Relaxed structures: F-43m ZnTe(110) on Pnma GeS(001)

3 cells of ZnTe(110) on 2 of GeS(001), with [1-1-2] along [010]; the film is strained by −0.2% and −3.3% in the plane and +1.6% along its normal. The learned potential PET-MAD placed the film on the substrate, for up to three pairs of terminations. DFT then relaxed up to 6 Å on each side of the interface, with the rest of the substrate held and the rest of the film rigid, and the same atoms of each slab alone.

The interface (40 Ge, 40 S, 27 Te and 27 Zn atoms), relaxed in r2SCAN+rVV10:
134
Lattice="7.2042 0 0 0 10.5188 0 0 0 56" pbc="T T F"
Ge 2.708 0.469 6.864
Ge 6.31 0.469 6.864
S 0.908 1.477 8.133
S 4.51 1.477 8.133
S 2.705 8.924 8.147
S 6.307 8.924 8.147
Ge 0.899 3.919 8.622
Ge 4.501 3.919 8.622
Ge 0.903 9.251 9.742
Ge 4.505 9.251 9.742
S 2.7 3.632 10.2
S 6.302 3.632 10.2
S 0.902 6.888 10.325
S 4.505 6.888 10.325
Ge 2.708 1.262 10.93
Ge 6.31 1.262 10.93
Ge 2.705 6.58 11.918
Ge 6.307 6.58 11.918
S 0.909 1.608 12.517
S 4.511 1.608 12.517
S 2.702 8.924 12.625
S 6.304 8.924 12.625
Ge 0.9 3.96 13.174
Ge 4.503 3.96 13.174
Ge 0.9 9.219 14.22
Ge 4.503 9.219 14.22
S 2.702 3.664 14.769
S 6.304 3.664 14.769
S 0.9 6.854 14.83
S 4.503 6.854 14.83
Ge 2.702 1.299 15.378
Ge 6.304 1.299 15.378
Ge 2.702 6.559 16.425
Ge 6.304 6.559 16.425
S 0.9 1.595 16.974
S 4.503 1.595 16.974
S 2.702 8.924 17.034
S 6.304 8.924 17.034
Ge 0.9 3.96 17.583
Ge 4.503 3.96 17.583
Ge 0.9 9.219 18.63
Ge 4.503 9.219 18.63
S 2.702 3.664 19.178
S 6.304 3.664 19.178
S 0.9 6.854 19.239
S 4.503 6.854 19.239
Ge 2.702 1.299 19.788
Ge 6.304 1.299 19.788
Ge 2.702 6.559 20.834
Ge 6.304 6.559 20.834
S 0.9 1.595 21.383
S 4.503 1.595 21.383
S 2.702 8.924 21.444
S 6.304 8.924 21.444
Ge 0.9 3.96 21.992
Ge 4.503 3.96 21.992
Ge 0.9 9.219 23.039
Ge 4.503 9.219 23.039
S 2.706 3.655 23.59
S 6.306 3.663 23.599
S 4.498 6.874 23.639
S 0.894 6.866 23.712
Ge 2.719 1.302 24.291
Ge 6.305 1.318 24.299
Ge 2.723 6.51 25.247
Ge 6.281 6.528 25.27
S 0.922 1.581 25.905
S 4.505 1.627 25.907
S 2.724 8.897 25.981
S 6.236 8.929 25.95
Ge 0.968 3.934 26.439
Ge 4.498 3.999 26.47
Ge 0.86 9.111 27.537
Ge 4.494 9.166 27.585
S 0.914 6.7 27.676
S 6.341 3.605 28.033
S 2.734 3.631 28.126
S 4.549 6.669 28.226
Ge 6.536 5.704 29.037
Ge 2.644 5.679 29.396
Te 1.858 1.266 31.148
Te 6.591 8.435 31.294
Te 4.407 4.624 31.544
Zn 6.749 5.846 31.524
Zn 4.074 2.128 32.003
Zn 1.656 9.371 31.971
Zn 0.888 2.077 33.462
Te 0.764 4.718 33.558
Zn 5.653 9.044 33.63
Te 5.646 1.148 33.748
Zn 3.211 5.559 33.651
Te 3.182 8.193 33.672
Te 1.963 1.222 35.767
Te 4.387 4.706 35.836
Zn 6.852 5.555 35.794
Te 6.794 8.178 35.828
Zn 2.024 9.113 35.844
Zn 4.414 2.089 35.861
Te 5.591 1.188 38.004
Zn 0.831 2.074 38.004
Te 0.788 4.694 38.004
Zn 3.233 5.58 38.004
Te 3.19 8.2 38.004
Zn 5.634 9.086 38.004
Te 1.989 1.188 40.189
Zn 4.433 2.074 40.189
Te 4.39 4.694 40.189
Zn 6.835 5.58 40.189
Te 6.792 8.2 40.189
Zn 2.032 9.086 40.189
Te 5.591 1.188 42.374
Zn 0.831 2.074 42.374
Te 0.788 4.694 42.374
Zn 3.233 5.58 42.374
Te 3.19 8.2 42.374
Zn 5.634 9.086 42.374
Zn 4.425 2.079 44.526
Zn 6.827 5.585 44.526
Zn 2.024 9.091 44.526
Te 1.975 1.197 44.574
Te 4.377 4.703 44.574
Te 6.778 8.21 44.574
Te 5.601 1.182 46.697
Te 0.799 4.688 46.697
Te 3.2 8.194 46.697
Zn 0.855 2.055 46.828
Zn 3.256 5.561 46.828
Zn 5.657 9.068 46.828
Zn 4.056 2.358 48.383
Zn 6.457 5.864 48.383
Zn 1.654 9.37 48.383
Te 1.852 1.296 49.133
Te 4.253 4.802 49.133
Te 6.654 8.308 49.133

The strained slab of F-43m ZnTe(110) alone (27 Te and 27 Zn atoms), relaxed in r2SCAN+rVV10:
54
Lattice="7.2042 0 0 0 10.5188 0 0 0 32" pbc="T T F"
Te 1.856 1.292 7.055
Te 4.257 4.799 7.056
Te 6.657 8.305 7.054
Zn 4.058 2.356 7.809
Zn 6.459 5.862 7.809
Zn 1.655 9.368 7.808
Zn 0.86 2.051 9.362
Zn 3.26 5.558 9.363
Zn 5.661 9.063 9.362
Te 5.605 1.178 9.495
Te 0.802 4.684 9.496
Te 3.203 8.191 9.494
Te 1.982 1.192 11.614
Te 4.384 4.699 11.614
Te 6.784 8.205 11.613
Zn 4.431 2.075 11.665
Zn 6.833 5.581 11.665
Zn 2.029 9.086 11.665
Te 5.601 1.179 13.817
Zn 0.841 2.066 13.817
Te 0.798 4.686 13.817
Zn 3.243 5.572 13.817
Te 3.2 8.192 13.817
Zn 5.644 9.078 13.817
Te 1.999 1.179 16.002
Zn 4.443 2.066 16.002
Te 4.4 4.686 16.002
Zn 6.845 5.572 16.002
Te 6.802 8.192 16.002
Zn 2.042 9.078 16.002
Te 5.601 1.179 18.187
Zn 0.841 2.066 18.187
Te 0.798 4.686 18.187
Zn 3.243 5.572 18.187
Te 3.2 8.192 18.187
Zn 5.644 9.078 18.187
Zn 4.435 2.071 20.338
Zn 6.837 5.577 20.338
Zn 2.034 9.083 20.338
Te 1.985 1.189 20.387
Te 4.386 4.695 20.387
Te 6.788 8.201 20.387
Te 5.612 1.173 22.509
Te 0.809 4.68 22.509
Te 3.21 8.186 22.509
Zn 0.865 2.047 22.641
Zn 3.266 5.553 22.641
Zn 5.668 9.059 22.641
Zn 4.066 2.35 24.195
Zn 6.467 5.856 24.195
Zn 1.664 9.362 24.195
Te 1.862 1.287 24.945
Te 4.263 4.794 24.945
Te 6.664 8.3 24.945
